Relaxed crystal structures

MgTe (P6422), relaxed in r2SCAN+rVV10:
{"group": "P6_422", "cell": {"a": 4.425, "c": 10.495}, "sites": [["Mg", "3c", 0.5, 0, 0], ["Te", "3d", 0.5, 0, 0.5]]}

MgTe (P63/mmc), relaxed in r2SCAN+rVV10:
{"group": "P6_3/mmc", "cell": {"a": 4.089, "c": 7.542}, "sites": [["Te", "2a", 0, 0, 0], ["Mg", "2c", "1/3", "2/3", 0.25]]}
